Relaxed surfaces of NbTiC2 (R-3m)

Miller indices refer to the conventional cell with roughly a = 3.1 Å, c = 15.2 Å. A slab's termination, or an adsorbate's site, needn't be the most stable one. Unless it was free, the lattice is the bulk crystal's, which may come from another functional.

A (10-14) slab (14 C, 7 Nb and 7 Ti atoms), relaxed in r2SCAN:
28
Lattice="3.1197 0 0 0 6.2287 0 0 0 28.037" pbc="T T F"
C 0 3.122 7.367
C 0 6.201 7.384
Nb 1.56 1.536 7.511
Ti 1.56 4.669 7.514
C 1.56 1.521 9.584
Nb 0 3.12 9.632
C 1.56 4.693 9.573
Ti 0 6.21 9.635
C 0 0.02 11.802
Ti 1.56 1.553 11.796
C 0 3.082 11.839
Nb 1.56 4.664 11.799
Nb 0 0 14.019
C 1.56 1.578 14.002
Ti 0 3.114 14.019
C 1.56 4.651 14.035
Nb 1.56 1.565 16.238
C 0 3.147 16.198
Ti 1.56 4.676 16.241
C 0 6.209 16.235
Ti 0 0.019 18.402
Nb 0 3.109 18.405
C 1.56 1.536 18.464
C 1.56 4.708 18.453
Ti 1.56 1.559 20.523
Nb 1.56 4.693 20.526
C 0 0.028 20.653
C 0 3.107 20.67
